Relaxed crystal structures

Sr2Co(SeO3)3 (P-1), relaxed in r2SCAN+U:
{"group": "P-1", "cell": {"a": 7.343, "b": 7.659, "c": 8.749, "alpha": 103.37, "beta": 105.59, "gamma": 95.42}, "sites": [["Sr", "2i", 0.1262, 0.4845, 0.3053], ["Sr", "2i", 0.2539, 0.9106, 0.1102], ["Co", "2i", 0.4037, 0.6637, 0.745], ["Se", "2i", 0.134, 0.9162, 0.7048], ["Se", "2i", 0.2652, 0.3642, 0.9135], ["Se", "2i", 0.4027, 0.2102, 0.5427], ["O", "2i", 0.013, 0.1258, 0.1825], ["O", "2i", 0.0254, 0.2965, 0.8551], ["O", "2i", 0.1318, 0.6989, 0.5954], ["O", "2i", 0.2693, 0.5896, 0.9106], ["O", "2i", 0.3272, 0.3676, 0.116], ["O", "2i", 0.3356, 0.4204, 0.568], ["O", "2i", 0.3517, 0.9456, 0.8504], ["O", "2i", 0.3736, 0.7506, 0.3279], ["O", "2i", 0.4393, 0.1799, 0.3556]]}

Sr2Ni(SeO3)3 (P-1), relaxed in r2SCAN+U:
{"group": "P-1", "cell": {"a": 7.305, "b": 7.622, "c": 8.732, "alpha": 103.06, "beta": 105.59, "gamma": 95.25}, "sites": [["Sr", "2i", 0.1264, 0.4826, 0.3049], ["Sr", "2i", 0.2556, 0.9148, 0.1107], ["Ni", "2i", 0.4046, 0.6648, 0.7468], ["Se", "2i", 0.1375, 0.9165, 0.7043], ["Se", "2i", 0.2666, 0.3625, 0.9117], ["Se", "2i", 0.4042, 0.2128, 0.5448], ["O", "2i", 0.0091, 0.1239, 0.1815], ["O", "2i", 0.026, 0.2949, 0.854], ["O", "2i", 0.135, 0.6979, 0.5973], ["O", "2i", 0.2697, 0.589, 0.9097], ["O", "2i", 0.328, 0.3612, 0.1139], ["O", "2i", 0.3352, 0.4229, 0.5731], ["O", "2i", 0.3573, 0.9443, 0.849], ["O", "2i", 0.3709, 0.7503, 0.3266], ["O", "2i", 0.4372, 0.187, 0.3566]]}

Ba2Co(SeO3)3 (P-1), relaxed in r2SCAN+U:
{"group": "P-1", "cell": {"a": 7.465, "b": 7.82, "c": 9.174, "alpha": 102.95, "beta": 105.2, "gamma": 94.15}, "sites": [["Ba", "2i", 0.1285, 0.4829, 0.3089], ["Ba", "2i", 0.2609, 0.9185, 0.1135], ["Co", "2i", 0.4047, 0.6535, 0.7489], ["Se", "2i", 0.1506, 0.9171, 0.7068], ["Se", "2i", 0.2718, 0.3649, 0.9146], ["Se", "2i", 0.396, 0.2111, 0.5337], ["O", "2i", -0.0067, 0.1165, 0.1836], ["O", "2i", 0.0393, 0.2957, 0.862], ["O", "2i", 0.146, 0.7049, 0.6038], ["O", "2i", 0.2696, 0.584, 0.9068], ["O", "2i", 0.3328, 0.3735, 0.109], ["O", "2i", 0.3231, 0.4104, 0.5932], ["O", "2i", 0.3658, 0.9349, 0.8391], ["O", "2i", 0.3834, 0.7688, 0.3511], ["O", "2i", 0.4177, 0.2265, 0.3565]]}

Sr2Cu(SeO3)3 (P-1), relaxed in r2SCAN+U:
{"group": "P-1", "cell": {"a": 7.206, "b": 7.774, "c": 8.646, "alpha": 102.58, "beta": 105.24, "gamma": 96.37}, "sites": [["Sr", "2i", 0.1223, 0.4858, 0.3066], ["Sr", "2i", 0.2594, 0.911, 0.1088], ["Cu", "2i", 0.4122, 0.6588, 0.7511], ["Se", "2i", 0.1328, 0.9183, 0.7031], ["Se", "2i", 0.2741, 0.3677, 0.912], ["Se", "2i", 0.3982, 0.2024, 0.5305], ["O", "2i", 0.0164, 0.1303, 0.183], ["O", "2i", 0.0309, 0.2945, 0.8529], ["O", "2i", 0.1598, 0.7025, 0.6157], ["O", "2i", 0.2717, 0.591, 0.9067], ["O", "2i", 0.3152, 0.399, 0.5597], ["O", "2i", 0.3331, 0.3794, 0.1194], ["O", "2i", 0.3469, 0.9937, 0.8559], ["O", "2i", 0.3764, 0.7525, 0.3337], ["O", "2i", 0.4422, 0.1847, 0.3431]]}

Sr2Co(SO3)3 (P-1), relaxed in r2SCAN+U:
{"group": "P-1", "cell": {"a": 7.17, "b": 7.467, "c": 8.64, "alpha": 103.16, "beta": 105.74, "gamma": 94.98}, "sites": [["Sr", "2i", 0.1267, 0.4775, 0.3103], ["Sr", "2i", 0.2617, 0.9128, 0.1218], ["Co", "2i", 0.4109, 0.6544, 0.7551], ["S", "2i", 0.1514, 0.9121, 0.7167], ["S", "2i", 0.2461, 0.3669, 0.9158], ["S", "2i", 0.4028, 0.219, 0.5371], ["O", "2i", -0.0157, 0.1145, 0.1762], ["O", "2i", 0.0244, 0.3075, 0.8611], ["O", "2i", 0.1358, 0.7113, 0.607], ["O", "2i", 0.2639, 0.5772, 0.9148], ["O", "2i", 0.3102, 0.3658, 0.1009], ["O", "2i", 0.33, 0.4086, 0.5786], ["O", "2i", 0.3599, 0.9351, 0.8429], ["O", "2i", 0.3878, 0.7499, 0.3493], ["O", "2i", 0.416, 0.207, 0.3598]]}

Ca2Co(SO3)3 (P-1), relaxed in r2SCAN+U:
{"group": "P-1", "cell": {"a": 7.219, "b": 7.369, "c": 8.168, "alpha": 105.09, "beta": 106.25, "gamma": 94.56}, "sites": [["Ca", "2i", 0.128, 0.4843, 0.3102], ["Ca", "2i", 0.2353, 0.894, 0.1203], ["Co", "2i", 0.4116, 0.6648, 0.7542], ["S", "2i", 0.1283, 0.9023, 0.7154], ["S", "2i", 0.2436, 0.3664, 0.9114], ["S", "2i", 0.4157, 0.2152, 0.5381], ["O", "2i", 0.0183, 0.1308, 0.1841], ["O", "2i", 0.0206, 0.3096, 0.8536], ["O", "2i", 0.1221, 0.6966, 0.597], ["O", "2i", 0.263, 0.5804, 0.9168], ["O", "2i", 0.3098, 0.3654, 0.1068], ["O", "2i", 0.3453, 0.4112, 0.5549], ["O", "2i", 0.3266, 0.9342, 0.8633], ["O", "2i", 0.3756, 0.7395, 0.3358], ["O", "2i", 0.4387, 0.1645, 0.3499]]}

Ba2Co(SO3)3 (P-1), relaxed in r2SCAN+U:
{"group": "P-1", "cell": {"a": 7.292, "b": 7.679, "c": 9.079, "alpha": 103.5, "beta": 105.61, "gamma": 92.64}, "sites": [["Ba", "2i", 0.1195, 0.4902, 0.3131], ["Ba", "2i", 0.2719, 0.921, 0.1279], ["Co", "2i", 0.4089, 0.6334, 0.7543], ["S", "2i", 0.1621, 0.9059, 0.7238], ["S", "2i", 0.2599, 0.3609, 0.9244], ["S", "2i", 0.3966, 0.2234, 0.5277], ["O", "2i", -0.0237, 0.1182, 0.1794], ["O", "2i", 0.0463, 0.2984, 0.8766], ["O", "2i", 0.1506, 0.7146, 0.6151], ["O", "2i", 0.2663, 0.5601, 0.9115], ["O", "2i", 0.3235, 0.375, 0.1045], ["O", "2i", 0.308, 0.3948, 0.5901], ["O", "2i", 0.3637, 0.9162, 0.8435], ["O", "2i", 0.4026, 0.7548, 0.36], ["O", "2i", 0.4185, 0.2489, 0.3689]]}
